Relaxed structures from a DFT study of Ni on C's site in C (Fd-3m)

They can include metastable forms and reference structures, such as a clean host or a free molecule. Learned potentials proposed many of the starting structures, and made any amorphous part.

A periodic cell (C255Ni, net moment 2 μB), relaxed in DD-r2SCAN (17.3% exact exchange):
256
Lattice="-7.0913 7.0913 7.0913 7.0913 -7.0913 7.0913 7.0913 7.0913 -7.0913" pbc="T T T"
C 6.202 6.202 -6.201
C 7.087 5.32 -5.317
C 5.317 7.091 -5.316
C 6.203 4.431 -4.431
C 4.432 6.205 -4.43
C 3.548 3.546 -3.544
C 7.089 3.545 -3.546
C 5.318 5.319 -3.545
C 3.549 7.096 -3.545
C 2.664 2.662 -2.656
C 6.204 2.659 -2.659
C 4.434 4.433 -2.658
C 7.976 4.432 -2.661
C 2.668 6.214 -2.659
C 6.204 6.205 -2.659
C 4.433 7.98 -2.66
C 3.548 1.774 -1.772
C 7.089 1.772 -1.773
C 10.617 1.754 -1.753
C 5.319 3.545 -1.773
C 8.864 3.543 -1.775
C 1.787 3.553 -1.765
C 3.55 5.322 -1.772
C 7.091 5.317 -1.774
C 1.774 7.095 -1.774
C 5.318 7.092 -1.774
C 3.544 8.866 -1.776
C 2.663 0.889 -0.883
C 6.203 0.887 -0.887
C 9.728 0.879 -0.865
C 0.919 2.661 -0.855
C 4.434 2.66 -0.885
C 7.976 2.657 -0.886
C 2.667 4.436 -0.882
C 6.205 4.429 -0.889
C 0.889 6.211 -0.883
C 4.433 6.205 -0.888
C 2.655 7.98 -0.891
C -0.001 0 0.003
C 3.546 0.004 -0.002
C 7.087 0.001 0.002
C 10.632 -0.009 0.012
C 1.789 1.775 0.017
C 5.318 1.773 0.001
C 8.853 1.77 0.01
C 0.007 3.55 0.012
C 3.55 3.546 0.004
C 7.091 3.544 -0.001
C 1.775 5.321 0.003
C 5.318 5.313 -0.005
C -0.002 7.094 0.002
C 3.544 7.092 -0.003
C 1.755 8.867 -0.017
C 2.655 -0.88 0.883
C 6.202 -0.883 0.884
C 9.746 -0.89 0.893
C 0.888 0.888 0.891
C 4.432 0.888 0.887
C 7.971 0.886 0.892
C 11.521 0.884 0.89
C -0.885 2.66 0.89
C 2.668 2.659 0.896
C 6.204 2.659 0.887
C 9.749 2.657 0.888
C 0.889 4.435 0.893
C 4.433 4.43 0.887
C 7.979 4.429 0.885
C -0.888 6.21 0.892
C 2.659 6.206 0.888
C 6.204 6.192 0.874
C 0.881 7.979 0.884
C 4.426 7.982 0.877
C 2.627 9.752 0.854
C 0.879 11.526 0.883
C 3.51 8.878 1.733
C 3.54 -1.762 1.765
C 7.09 -1.77 1.773
C 10.637 -1.775 1.777
C 1.77 0.003 1.774
C 5.317 0.002 1.773
C 8.861 0.001 1.776
C -0.001 1.773 1.775
C 3.549 1.773 1.778
C 7.088 1.773 1.776
C 10.636 1.772 1.774
C -1.774 3.545 1.774
C 1.774 3.544 1.777
C 5.318 3.544 1.774
C 8.864 3.544 1.773
C -0.002 5.32 1.776
C 3.544 5.315 1.774
C 7.092 5.314 1.772
C -1.774 7.094 1.776
C 1.769 7.091 1.773
C 5.315 7.081 1.763
C -0.003 8.864 1.773
C -1.775 10.632 1.778
C 1.76 10.641 1.765
C 6.204 -2.652 2.66
C 9.754 -2.657 2.662
C 2.637 -2.638 2.653
C 0.88 -0.881 2.66
C 4.43 -0.883 2.657
C 7.979 -0.883 2.661
C -0.888 0.887 2.66
C 2.659 0.887 2.661
C 6.203 0.887 2.661
C 9.75 0.887 2.66
C -2.66 2.659 2.659
C 0.885 2.658 2.661
C 4.433 2.658 2.662
C 7.976 2.659 2.659
C -0.889 4.431 2.66
C 2.655 4.427 2.662
C 6.204 4.429 2.66
C -2.66 6.205 2.659
C 0.881 6.202 2.661
C 4.426 6.195 2.664
C -0.888 7.979 2.661
C 2.651 7.978 2.66
C -2.659 9.749 2.662
C 0.882 9.751 2.657
C 3.525 -3.526 3.527
C 1.762 -1.763 3.543
C 5.32 -1.77 3.544
C 8.88 -1.757 3.549
C -0.003 0.002 3.546
C 3.545 0.001 3.546
C 7.091 0.002 3.546
C -1.774 1.773 3.546
C 1.772 1.772 3.547
C 5.317 1.772 3.546
C 8.863 1.773 3.545
C -3.546 3.545 3.544
C -0.006 3.541 3.547
C 3.544 3.542 3.548
C 7.09 3.544 3.545
C -1.775 5.319 3.545
C 1.755 5.301 3.549
C 5.316 5.313 3.548
C -3.546 7.092 3.545
C -0.003 7.091 3.546
C -1.774 8.864 3.546
C 1.769 8.862 3.544
C 7.131 -3.512 3.56
C 3.51 7.05 3.56
C 4.437 -2.657 4.426
C 8.01 -2.628 4.434
C 2.658 -0.886 4.431
C 6.206 -0.883 4.433
C 0.885 0.886 4.432
C 4.431 0.886 4.432
C 7.976 0.888 4.431
C -0.89 2.657 4.431
C 2.657 2.657 4.433
C 6.202 2.658 4.431
C 9.749 2.66 4.43
C -2.661 4.433 4.43
C 0.876 4.422 4.432
C 4.428 4.426 4.435
C 7.976 4.43 4.431
C -4.431 6.205 4.431
C -0.889 6.205 4.431
C 2.627 6.172 4.434
C 6.199 6.195 4.437
C -2.659 7.98 4.431
C 0.882 7.975 4.433
C 2.656 9.744 4.426
C 6.372 -4.31 4.555
C 4.308 7.81 4.555
C 5.336 -3.527 5.338
C 3.547 -1.774 5.316
C 7.099 -1.762 5.323
C 1.773 -0.001 5.318
C 5.318 0.001 5.319
C -0.002 1.772 5.318
C 3.545 1.771 5.318
C 7.086 1.773 5.314
C -1.775 3.546 5.316
C 1.768 3.54 5.319
C 5.316 3.542 5.32
C 8.86 3.546 5.314
C -3.547 5.322 5.314
C -0.005 5.316 5.318
C 3.537 5.303 5.326
C 7.089 5.315 5.319
C -5.316 7.092 5.319
C -1.775 7.096 5.314
C 1.76 7.083 5.323
C 7.131 -5.305 5.353
C 5.303 7.05 5.353
C 6.204 -6.205 6.212
C 4.437 -4.439 6.207
C 2.661 -2.663 6.202
C 6.211 -2.638 6.226
C 0.887 -0.888 6.202
C 4.433 -0.886 6.205
C -0.888 0.886 6.202
C 2.661 0.885 6.202
C 6.203 0.887 6.205
C -2.663 2.662 6.199
C 0.885 2.657 6.203
C 4.43 2.657 6.206
C 7.967 2.659 6.196
C -4.437 4.436 6.197
C -0.89 4.435 6.201
C 2.654 4.423 6.21
C 6.201 4.427 6.208
C -2.66 6.214 6.196
C 0.879 6.201 6.208
C 4.429 6.172 6.237
C 5.32 -5.321 7.095
C 3.547 -3.549 7.09
C 1.774 -1.775 7.09
C 5.32 -1.763 7.101
C 0 -0.001 7.088
C 3.546 -0.001 7.09
C -1.776 1.774 7.086
C 1.777 1.772 7.086
C 5.317 1.772 7.092
C -0.002 3.546 7.088
C 3.544 3.54 7.095
C 7.086 3.544 7.089
C -3.554 3.553 7.077
C -5.322 5.321 7.089
C -1.777 5.335 7.075
C 1.769 5.315 7.094
C 5.315 5.301 7.108
C -2.662 4.464 7.945
C 4.433 -2.659 7.979
C 2.661 -0.888 7.976
C 0.898 0.886 7.965
C 4.431 0.886 7.978
C -0.892 2.664 7.968
C 2.66 2.657 7.979
C 6.202 2.658 7.978
C 0.884 4.431 7.98
C 4.431 4.422 7.988
C -1.788 3.58 8.824
C 3.546 -1.774 8.864
C 1.776 -0.002 8.863
C 0.009 1.775 8.855
C 3.546 1.772 8.865
C 1.775 3.546 8.866
C -2.783 2.782 9.583
C 2.661 -2.662 9.75
C -0.806 0.805 9.67
C 0.898 -0.899 9.75
C 2.661 0.886 9.751
C 0.895 2.664 9.755
C 1.777 -1.778 10.637
C 0.009 -0.01 10.64
C 1.777 1.774 10.639
Ni -1.823 1.822 10.686
C 0.895 0.891 11.529
C 0.884 -0.885 13.295

A periodic cell (C255Ni, charge -1, net moment 3 μB), relaxed in DD-r2SCAN (17.3% exact exchange):
256
Lattice="-7.0913 7.0913 7.0913 7.0913 -7.0913 7.0913 7.0913 7.0913 -7.0913" pbc="T T T"
C 6.202 6.203 -6.202
C 7.086 5.321 -5.318
C 5.316 7.091 -5.317
C 6.203 4.432 -4.431
C 4.431 6.205 -4.43
C 3.546 3.546 -3.544
C 7.089 3.546 -3.546
C 5.317 5.318 -3.545
C 3.548 7.095 -3.544
C 2.661 2.661 -2.657
C 4.432 4.432 -2.659
C 7.974 4.433 -2.661
C 2.666 6.213 -2.659
C 6.203 6.205 -2.66
C 4.433 7.979 -2.659
C 3.546 1.774 -1.772
C 7.089 1.772 -1.772
C 5.318 3.542 -1.776
C 8.862 3.543 -1.775
C 1.783 3.551 -1.766
C 3.548 5.321 -1.772
C 7.09 5.316 -1.776
C 1.774 7.095 -1.772
C 5.318 7.091 -1.774
C 3.545 8.865 -1.774
C 10.608 1.754 -1.744
C 2.661 0.888 -0.885
C 6.203 0.887 -0.886
C 9.722 0.887 -0.859
C 0.912 2.659 -0.859
C 4.432 2.659 -0.886
C 7.974 2.657 -0.885
C 2.664 4.435 -0.883
C 6.203 4.424 -0.894
C 0.888 6.211 -0.883
C 4.433 6.203 -0.889
C 2.657 7.98 -0.889
C 3.544 0.004 -0.002
C 7.086 0 0.003
C 10.63 -0.006 0.011
C 1.786 1.776 0.015
C 5.317 1.773 0
C 8.849 1.769 0.015
C 3.548 3.546 0.003
C 7.09 3.542 -0.002
C 0.005 3.551 0.011
C 1.775 5.322 0.004
C 5.321 5.304 -0.014
C -0.001 7.095 0.003
C 3.547 7.093 0
C 1.757 8.868 -0.014
C 2.655 -0.88 0.884
C 6.202 -0.884 0.885
C 9.746 -0.89 0.893
C 0.887 0.888 0.89
C 4.431 0.888 0.887
C 7.968 0.887 0.895
C 11.521 0.885 0.89
C -0.886 2.661 0.89
C 2.666 2.659 0.895
C 6.203 2.658 0.887
C 9.748 2.657 0.889
C 0.888 4.435 0.893
C 4.433 4.429 0.886
C 7.98 4.426 0.884
C -0.888 6.213 0.895
C 2.661 6.207 0.889
C 6.203 6.178 0.86
C 0.883 7.98 0.885
C 4.433 7.98 0.883
C 2.631 9.75 0.86
C 0.879 11.526 0.884
C 5.336 7.063 1.745
C 3.517 8.883 1.745
C 3.539 -1.762 1.767
C 7.088 -1.772 1.775
C 10.636 -1.776 1.777
C 1.769 0.004 1.773
C 5.316 0.001 1.773
C 8.86 0 1.777
C -0.001 1.774 1.775
C 3.548 1.774 1.777
C 7.086 1.772 1.777
C 10.636 1.772 1.775
C -1.773 3.546 1.775
C 1.774 3.546 1.777
C 5.318 3.544 1.773
C 8.866 3.542 1.773
C -0.001 5.321 1.777
C 3.547 5.318 1.775
C 7.096 5.307 1.767
C -1.773 7.095 1.777
C 1.771 7.093 1.775
C -0.002 8.865 1.773
C -1.775 10.633 1.777
C 1.761 10.643 1.767
C 6.202 -2.655 2.662
C 9.752 -2.658 2.662
C 2.631 -2.632 2.66
C 0.877 -0.878 2.66
C 4.429 -0.883 2.658
C 7.978 -0.884 2.662
C -0.889 0.888 2.66
C 2.658 0.888 2.66
C 6.202 0.887 2.661
C 9.75 0.887 2.661
C -2.659 2.658 2.66
C 0.885 2.659 2.661
C 4.432 2.658 2.661
C 7.976 2.658 2.66
C -0.888 4.432 2.661
C 2.657 4.429 2.662
C 6.205 4.429 2.658
C -2.659 6.205 2.66
C 0.883 6.203 2.662
C 4.433 6.201 2.662
C -0.888 7.979 2.661
C 2.654 7.98 2.662
C -2.66 9.749 2.661
C 0.882 9.752 2.658
C 3.517 -3.518 3.527
C 1.757 -1.759 3.542
C 5.317 -1.771 3.546
C 8.877 -1.759 3.55
C -0.005 0.004 3.545
C 3.545 0.001 3.545
C 7.09 0.001 3.547
C -1.774 1.773 3.546
C 1.772 1.773 3.546
C 5.317 1.773 3.546
C 8.863 1.773 3.546
C -3.543 3.542 3.545
C -0.005 3.542 3.547
C 3.545 3.544 3.547
C 7.09 3.544 3.545
C -1.774 5.318 3.546
C 1.757 5.304 3.55
C 5.317 5.316 3.546
C -3.545 7.091 3.545
C -0.002 7.091 3.547
C -1.774 8.864 3.546
C 1.769 8.864 3.546
C 7.118 -3.518 3.565
C 3.517 7.063 3.565
C 4.433 -2.655 4.43
C 8.004 -2.632 4.432
C 2.657 -0.884 4.43
C 6.205 -0.883 4.434
C 0.885 0.887 4.431
C 4.433 0.887 4.431
C 7.976 0.888 4.432
C -0.889 2.658 4.432
C 2.658 2.658 4.432
C 6.202 2.658 4.431
C 9.75 2.659 4.431
C -2.66 4.432 4.431
C 0.877 4.424 4.432
C 4.429 4.429 4.434
C 7.978 4.429 4.43
C -4.431 6.203 4.43
C -0.889 6.205 4.432
C 2.631 6.178 4.432
C 6.202 6.201 4.431
C -2.66 7.979 4.431
C 0.882 7.976 4.434
C -0.888 9.749 4.431
C 2.654 9.748 4.43
C 6.333 -4.303 4.562
C 4.302 7.848 4.562
C 7.118 -5.3 5.347
C 5.336 -3.518 5.347
C 3.547 -1.772 5.317
C 7.096 -1.762 5.325
C 1.774 0 5.315
C 5.318 0.001 5.319
C -0.001 1.772 5.318
C 3.548 1.772 5.315
C 7.086 1.774 5.315
C -1.775 3.546 5.318
C 1.769 3.542 5.319
C 5.316 3.544 5.319
C 8.86 3.546 5.315
C -3.547 5.321 5.315
C -0.005 5.316 5.319
C 3.539 5.307 5.325
C 7.088 5.318 5.317
C -1.775 7.095 5.315
C 1.761 7.085 5.325
C 5.298 7.063 5.347
C 6.202 -6.203 6.209
C 4.433 -4.434 6.209
C 2.661 -2.662 6.203
C 6.203 -2.632 6.232
C 0.888 -0.89 6.199
C 4.433 -0.884 6.207
C -0.886 0.885 6.202
C 2.666 0.887 6.197
C 6.203 0.888 6.205
C -2.662 2.661 6.202
C 0.887 2.657 6.203
C 4.431 2.658 6.205
C 7.968 2.659 6.197
C -4.436 4.435 6.199
C -0.89 4.433 6.203
C 2.655 4.426 6.209
C 6.202 4.429 6.207
C -2.66 6.213 6.197
C 0.879 6.202 6.208
C 4.431 6.178 6.232
C 7.088 -7.089 7.092
C 5.317 -5.319 7.094
C 3.547 -3.548 7.092
C 1.775 -1.776 7.089
C 5.321 -1.759 7.106
C 0.005 -0.006 7.081
C 3.548 0 7.089
C -1.774 1.773 7.089
C 1.786 1.769 7.077
C 5.317 1.773 7.092
C -0.003 3.543 7.091
C 3.544 3.542 7.095
C 7.086 3.546 7.089
C -3.553 3.551 7.081
C -5.323 5.322 7.089
C -1.778 5.333 7.077
C 1.768 5.315 7.095
C 5.314 5.304 7.106
C 4.433 -2.658 7.981
C 2.664 -0.89 7.975
C 0.912 0.887 7.951
C 4.432 0.887 7.978
C -0.89 2.657 7.974
C 2.661 2.657 7.977
C 6.203 2.659 7.978
C 0.883 4.43 7.981
C 4.431 4.424 7.986
C -2.66 4.459 7.951
C 0.027 1.754 8.837
C -1.793 3.574 8.837
C 3.548 -1.776 8.864
C 1.783 -0.006 8.859
C 3.546 1.772 8.865
C 1.772 3.543 8.867
C -0.758 0.757 9.622
C -2.79 2.788 9.622
C 2.661 0.885 9.75
C 2.666 -2.667 9.751
C 0.912 -0.914 9.751
C 0.889 2.657 9.753
C 1.786 -1.787 10.634
C 0.027 -0.028 10.619
Ni -1.774 1.773 10.637
C 1.774 1.773 10.637
C 0.889 0.888 11.522
C 1.772 0.002 12.408
C 0.883 -0.884 13.294

A periodic cell (C255Ni, charge +1, net moment 1 μB), relaxed in r2SCAN:
256
Lattice="-7.1195 7.1195 7.1195 7.1195 -7.1195 7.1195 7.1195 7.1195 -7.1195" pbc="T T T"
C 7.119 7.117 -7.113
C 6.226 6.225 -6.222
C 7.116 5.34 -5.337
C 5.338 7.117 -5.334
C 6.228 4.448 -4.447
C 4.448 6.228 -4.446
C 6.227 8.01 -4.447
C 3.559 3.559 -3.558
C 7.119 3.559 -3.559
C 5.339 5.338 -3.558
C 3.56 7.12 -3.558
C 5.338 8.899 -3.559
C 2.671 2.671 -2.668
C 6.229 2.669 -2.67
C 4.45 4.449 -2.669
C 8.009 4.45 -2.672
C 2.673 6.234 -2.668
C 6.229 6.229 -2.67
C 4.449 8.01 -2.67
C 3.559 1.781 -1.78
C 7.119 1.78 -1.78
C 1.784 3.563 -1.776
C 5.339 3.558 -1.781
C 8.902 3.558 -1.781
C 3.561 5.341 -1.78
C 7.119 5.338 -1.782
C 1.78 7.122 -1.78
C 5.339 7.119 -1.782
C 3.558 8.9 -1.783
C 10.663 1.766 -1.749
C 2.67 0.893 -0.89
C 6.228 0.892 -0.891
C 9.766 0.879 -0.861
C 13.345 0.884 -0.873
C 0.906 2.676 -0.87
C 4.45 2.67 -0.89
C 8.009 2.667 -0.89
C 11.57 2.665 -0.877
C 6.23 4.445 -0.894
C 2.673 4.453 -0.886
C 0.892 6.235 -0.886
C 4.45 6.229 -0.892
C 2.668 8.012 -0.893
C 3.558 0.006 -0.004
C 7.116 0.002 0.001
C 10.673 -0.011 0.018
C 1.785 1.78 0.008
C 5.339 1.781 -0.001
C 8.889 1.778 0.012
C 12.459 1.777 0.009
C 0.002 3.563 0.008
C 3.561 3.56 0.001
C 7.119 3.558 -0.002
C 1.781 5.342 0.003
C 5.338 5.333 -0.007
C 0 7.122 0.002
C 3.559 7.12 -0.003
C 1.77 8.901 -0.011
C 2.664 -0.88 0.884
C 6.226 -0.883 0.886
C 9.784 -0.896 0.9
C 0.889 0.892 0.894
C 4.448 0.893 0.889
C 8.003 0.889 0.897
C 11.566 0.886 0.899
C -0.89 2.67 0.896
C 2.673 2.671 0.894
C 6.229 2.669 0.89
C 9.787 2.668 0.894
C 4.45 4.447 0.89
C 8.012 4.444 0.887
C 0.892 4.453 0.896
C -0.889 6.234 0.895
C 2.672 6.232 0.893
C 6.236 6.212 0.872
C 0.889 8.012 0.89
C 4.45 8.014 0.878
C -0.891 9.787 0.892
C 2.646 9.801 0.862
C 0.883 11.573 0.887
C 3.544 8.913 1.75
C 3.554 -1.763 1.769
C 7.119 -1.773 1.778
C 10.678 -1.785 1.787
C 1.777 0.004 1.78
C 5.338 0.005 1.778
C 8.896 0 1.785
C -0.001 1.78 1.783
C 3.56 1.781 1.781
C 7.116 1.78 1.783
C 10.678 1.779 1.784
C -1.78 3.56 1.782
C 1.78 3.559 1.783
C 5.339 3.558 1.78
C 8.899 3.558 1.781
C 0 5.342 1.782
C 3.559 5.336 1.781
C 7.122 5.332 1.777
C -1.78 7.121 1.782
C 1.782 7.121 1.782
C 5.339 7.106 1.766
C -0.001 8.899 1.781
C -1.781 10.673 1.787
C 1.77 10.686 1.774
C 6.225 -2.654 2.664
C 9.789 -2.671 2.674
C 2.646 -2.642 2.659
C 0.883 -0.884 2.67
C 4.447 -0.882 2.666
C 8.009 -0.886 2.672
C 2.668 0.892 2.67
C 6.227 0.892 2.671
C 9.788 0.89 2.673
C -2.67 2.669 2.671
C 0.889 2.67 2.672
C 4.449 2.669 2.671
C 8.008 2.668 2.671
C 2.668 4.446 2.672
C 6.229 4.444 2.67
C -0.891 4.45 2.671
C -2.67 6.23 2.67
C 0.889 6.23 2.673
C 4.45 6.217 2.675
C 8.025 6.21 2.664
C -0.89 8.01 2.671
C 2.67 8.015 2.676
C -2.67 9.786 2.673
C 0.888 9.791 2.669
C 3.544 -3.529 3.546
C 7.13 -3.544 3.559
C 1.77 -1.768 3.558
C 5.339 -1.771 3.557
C 8.905 -1.773 3.561
C -0.003 0.002 3.56
C 3.558 0.003 3.559
C 7.118 0.003 3.561
C 1.779 1.78 3.56
C 5.338 1.78 3.56
C 8.898 1.78 3.56
C -3.559 3.559 3.559
C -0.003 3.557 3.56
C 3.558 3.556 3.561
C 7.118 3.557 3.56
C -1.781 5.341 3.559
C 1.77 5.328 3.562
C 5.339 5.331 3.563
C 8.904 5.332 3.56
C -0.001 7.12 3.56
C 3.544 7.089 3.574
C 7.13 7.104 3.561
C -1.781 8.899 3.56
C 1.78 8.899 3.56
Ni 5.238 8.899 3.56
C 4.45 -2.657 4.445
C 2.668 -0.886 4.448
C 0.889 0.89 4.449
C 4.449 0.891 4.45
C 8.008 0.891 4.45
C -0.892 2.669 4.448
C 6.227 2.668 4.45
C 9.788 2.67 4.448
C 8.009 4.446 4.449
C -2.671 4.452 4.447
C -0.891 6.231 4.448
C -2.67 8.012 4.447
C 2.67 9.783 4.444
C 6.334 -4.352 4.547
C 8.025 -2.65 4.456
C 6.229 -0.884 4.451
C 2.668 2.668 4.45
C 0.883 4.443 4.451
C 4.447 4.441 4.454
C 2.646 6.201 4.461
C 6.225 6.213 4.456
C 0.888 8.008 4.452
C 4.342 7.839 4.62
C 3.559 -1.776 5.339
C 7.122 -1.772 5.343
C 1.78 0.001 5.338
C 5.339 0.002 5.341
C -0.001 1.779 5.337
C 3.56 1.779 5.339
C 7.116 1.78 5.338
C -1.782 3.562 5.335
C 1.777 3.555 5.34
C 5.338 3.555 5.342
C 8.896 3.56 5.336
C -3.561 5.344 5.334
C -0.003 5.339 5.338
C 7.119 5.333 5.342
C -5.34 7.12 5.34
C -1.781 7.126 5.334
C 1.77 7.113 5.347
C 7.13 -5.341 5.356
C 5.339 -3.546 5.354
C 3.554 5.322 5.351
C 5.331 7.069 5.391
C 2.672 -2.672 6.228
C 6.236 -2.652 6.248
C 0.892 -0.893 6.225
C 4.45 -0.887 6.23
C -0.89 0.889 6.224
C 2.673 0.889 6.226
C 6.229 0.891 6.231
C -2.673 2.674 6.222
C 0.889 2.668 6.226
C 4.448 2.666 6.232
C 8.003 2.67 6.224
C 2.664 4.44 6.236
C 6.226 4.442 6.235
C -4.455 4.456 6.22
C -0.893 4.454 6.223
C -2.672 6.242 6.217
C 0.883 6.226 6.234
C 8.006 6.23 6.229
C 4.444 6.188 6.272
C 3.559 -3.561 7.123
C 1.781 -1.782 7.118
C 5.338 -1.773 7.127
C 0.002 -0.003 7.112
C 3.561 0 7.119
C -1.78 1.783 7.111
C 1.785 1.78 7.113
C 5.339 1.779 7.121
C -3.566 3.571 7.103
C -0.001 3.562 7.113
C 3.558 3.553 7.125
C 7.116 3.557 7.119
C -5.343 5.343 7.117
C 1.776 5.336 7.123
C 5.337 5.318 7.141
C -1.782 5.361 7.099
C 4.45 -2.669 8.012
C 2.673 -0.893 8.007
C 0.906 0.884 7.99
C 4.45 0.889 8.01
C -0.894 2.676 7.994
C 2.67 2.666 8.011
C 0.887 4.449 8.011
C 4.448 4.437 8.022
C -2.675 4.492 7.968
C -1.788 3.611 8.849
C 3.561 -1.781 8.9
C 1.784 -0.003 8.896
C 0.011 1.781 8.884
C 3.559 1.778 8.901
C 1.779 3.559 8.9
C -2.777 2.839 9.62
C -0.786 0.792 9.692
C 2.673 -2.674 9.788
C 2.671 0.889 9.788
C 0.895 2.669 9.791
C 3.559 0.001 10.678
C 1.781 1.78 10.68
C 2.67 -0.889 11.566
C 0.895 0.891 11.569
